Relaxed surfaces of Ta4Cu2O11 (C2/c)

Miller indices refer to the conventional cell with roughly a = 10.9 Å, b = 6.2 Å, c = 12.9 Å, beta = 105.8°. A slab's termination, or an adsorbate's site, needn't be the most stable one. Unless it was free, the lattice is the bulk crystal's, which may come from another functional.

A (11-1) slab (8 Cu, 44 O and 16 Ta atoms), relaxed in r2SCAN+U with the first 26 atoms held:
68
Lattice="6.2488 0 0 0.0376 12.9373 0 0 0 24.8978" pbc="T T F"
O 0.97 4.948 10.515
O 5.319 11.529 10.6
Cu 0 0 11.401
Ta 0.726 3.248 11.351
O 3.205 3.225 11.356
Cu 3.143 6.469 11.401
O 3.081 9.712 11.446
Ta 5.56 9.69 11.451
O 0.967 1.408 12.202
O 5.317 7.989 12.287
O 5.497 3.579 12.611
O 0.781 10.096 12.769
O 1.627 4.042 12.973
O 3.785 5.734 13.011
O 4.707 10.541 13.08
O 2.556 12.173 13.148
Ta 3.606 3.764 13.243
Ta 2.718 10.276 13.298
O 3.239 1.886 13.794
O 3.108 8.364 13.897
Ta 1.598 0.742 13.981
Cu 4.722 0.742 13.981
Cu 1.617 7.21 13.981
Ta 4.741 7.21 13.981
O 0.126 6.056 14.065
O 6.244 12.535 14.168
O 1.102 1.929 6.554
O 5.141 8.361 6.665
O 4.638 2.771 7.756
O 0.755 4.454 7.801
O 5.55 10.895 7.826
O 1.683 9.053 7.874
Ta 0.301 2.503 7.966
Ta 5.974 8.958 8.048
O 6.195 0.525 8.637
O 0.072 7.005 8.728
Cu 4.743 5.94 8.807
Cu 1.608 12.471 8.832
O 3.267 4.767 8.945
Ta 1.49 5.72 8.944
Ta 4.79 12.202 8.932
O 3.031 11.187 8.996
O 3.624 0.844 9.254
Ta 3.664 2.787 9.417
O 1.647 2.56 9.516
Ta 2.618 9.287 9.525
O 4.638 9.05 9.602
O 2.596 7.287 9.753
O 5.486 2.84 10.169
O 0.8 9.456 10.254
Ta 0.614 4.158 14.736
O 0.723 2.267 14.819
O 4.819 3.684 14.842
Ta 5.763 10.685 14.86
O 5.604 8.716 14.973
O 1.621 10.117 15.045
O 2.506 4.386 15.186
O 3.925 10.969 15.393
O 4.108 6.493 15.741
O 2.28 0.395 15.919
Cu 1.078 8.375 15.99
Ta 4.247 4.667 16.361
O 6.195 4.703 16.508
O 0.22 11.334 16.532
Ta 2.208 11.455 16.461
Cu 2.901 1.974 16.876
O 3.52 3.597 17.64
O 2.673 10.996 18.057

A (111) slab (12 Cu, 66 O and 24 Ta atoms), relaxed in r2SCAN+U with the first 38 atoms held:
102
Lattice="6.2488 0 0 -0.1055 14.3507 0 0 0 28.5409" pbc="T T F"
O 0.646 12.734 11.786
O 4.02 3.083 12.118
O -0.017 7.654 12.102
O 3.01 0.411 12.181
O 5.174 10.276 12.257
O 0.009 4.954 12.836
Ta 3.779 4.973 12.849
Cu 1.526 1.341 12.874
Ta 4.651 1.341 12.874
Cu 1.474 8.516 12.874
Ta 4.598 8.516 12.874
O 2.938 12.078 12.912
Ta 5.417 12.058 12.899
O 4.023 6.756 13.491
O 0.043 2.27 13.567
O 2.964 9.378 13.646
O 5.176 13.948 13.631
O 2.302 4.297 13.962
O 0.638 11.393 14.108
O 3.731 1.787 14.536
Ta 0.41 3.971 14.535
O 4.68 4.358 14.548
O 5.554 8.844 14.61
Ta 2.575 11.137 14.604
O 4.564 11.478 14.644
Cu 0 0 15.2
Cu -0.053 7.175 15.2
O 1.579 2.872 15.757
Ta 3.568 3.213 15.797
O 0.589 5.506 15.791
O 1.463 9.992 15.853
Ta 5.733 10.379 15.866
O 2.412 12.564 15.864
O 5.506 2.958 16.293
O 3.842 10.053 16.438
O 0.967 0.402 16.77
O 3.179 4.973 16.755
O 6.101 12.081 16.834
O 0.093 3.628 7.167
O 3.142 10.97 7.243
O 1.096 6.175 7.354
O 1.892 13.352 7.404
Cu 4.753 4.299 7.897
O 0.791 9.724 7.935
Cu 4.696 11.595 7.948
Ta 1.652 11.483 8.134
Ta 1.388 4.375 8.19
O 2.983 7.979 8.165
O 0.144 0.811 8.306
Ta 1.089 7.815 8.286
Ta 2.024 0.604 8.407
O 2.401 2.6 8.5
O 3.283 5.21 8.643
O 6.112 12.366 8.827
O 3.888 0.148 9.046
O 5.477 7.379 8.975
Ta 3.786 6.901 9.61
Ta 5.484 14.047 9.74
O 0.568 4.604 9.809
O 2.35 11.58 9.901
O 1.603 7.174 9.996
O 1.425 14.252 10.064
Cu 3.371 2.923 10.259
Cu 3.155 9.974 10.486
O 4.688 5.71 10.993
O 3.766 8.274 11.039
O 4.468 12.796 11.079
O 5.56 0.95 11.156
Ta 0.468 5.932 11.299
Ta 2.49 13.057 11.366
O 2.265 5.513 11.728
O 2.086 7.578 16.933
Ta 0.813 2.275 17.541
O 3.104 2.273 17.465
O -0.014 9.384 17.513
Cu 4.646 13.062 17.487
Cu 4.621 5.845 17.566
Ta 1.426 5.871 17.618
Ta 2.3 9.362 17.586
Ta 1.592 13.026 17.624
O 0.98 4.052 18.166
O 3.149 13.96 18.174
O 6.12 6.71 18.287
O 2.19 11.248 18.268
O 5.514 1.694 18.611
O 3.824 8.723 18.629
O 1.603 1.519 19.302
Ta 3.647 1.515 19.298
Cu 3.868 11.448 19.286
O 0.578 13.237 19.25
O 2.432 6.138 19.355
Ta 5.706 8.867 19.38
O 1.488 8.803 19.491
Cu 3.206 4.591 19.962
O 5.351 10.509 19.988
Ta 0.177 0.416 20.243
O 3.774 2.949 20.37
Ta 2.925 7.69 20.399
O 4.505 0.277 20.475
O 4.836 7.763 20.698
O 0.883 0.379 21.81
O 2.215 7.587 21.962

A (110) slab (8 Cu, 44 O and 16 Ta atoms), relaxed in r2SCAN+U with the first 27 atoms held:
68
Lattice="6.2488 0 0 3.0905 12.5628 0 0 0 25.3472" pbc="T T F"
Ta 2.68 9.12 10.848
O 4.659 8.756 10.98
O 3.048 11.059 11.117
O 5.497 2.766 11.332
Cu 3.143 5.898 11.416
Ta 4.688 12.179 11.416
Cu 7.813 12.179 11.416
O 7.038 9.03 11.501
O 3.239 0.736 11.716
O 1.627 3.039 11.853
Ta 3.606 2.675 11.985
O 3.785 4.566 12.583
O 0.678 0.647 12.795
O 5.317 6.92 12.849
O 3.081 8.837 12.789
Ta 5.56 8.814 12.785
O 5.319 10.84 12.765
Ta 6.764 2.438 13.438
O 4.775 2.107 13.527
O 6.375 4.427 13.676
O 2.453 2.385 13.993
Cu 1.617 5.514 14.074
Ta 4.741 5.514 14.074
Cu 6.286 11.795 14.074
O 7.03 8.643 14.154
O 3.108 6.601 14.471
O 4.707 8.921 14.62
O 4.022 2.073 7.024
O 9.013 11.246 7.106
O 2.155 7.747 7.318
O 6.326 9.748 7.456
Ta 8.271 9.676 7.605
O 3.186 5.263 7.952
O 1.613 2.832 8.18
Ta 3.544 3.23 8.219
Cu 3.346 12.516 8.42
Cu 4.772 6.203 8.459
Ta 1.746 6.41 8.725
O 3.75 9.323 8.793
O 5.411 3.518 8.9
O 6.214 7.329 8.922
Ta 5.622 9.372 9.224
O 7.7 9.744 9.415
O 7.432 4.941 9.763
Ta 6.953 2.985 9.861
O 0.89 0.897 10.029
O 5.529 11.091 9.987
O 3.198 2.798 10.104
O 2.576 7.228 10.206
Ta 2.717 8.673 14.718
O 4.214 0.161 15.203
Ta 3.966 2.191 15.391
O 6.354 2.294 15.356
O 4.233 4.077 15.365
O 2.612 10.433 15.467
O 5.591 6.373 15.796
Ta 6.131 8.2 15.964
O 7.993 8.057 16.326
O 2.463 2.069 16.589
Ta 8.323 11.935 16.657
Cu 6.15 4.967 16.992
O 4.95 1.425 17.107
Ta 0.657 1.984 17.144
O 5.363 9.105 17.291
Cu 5.066 11.02 17.515
O 3.797 12.517 17.484
O 7.154 11.25 17.771
O 6.689 3.533 18.055
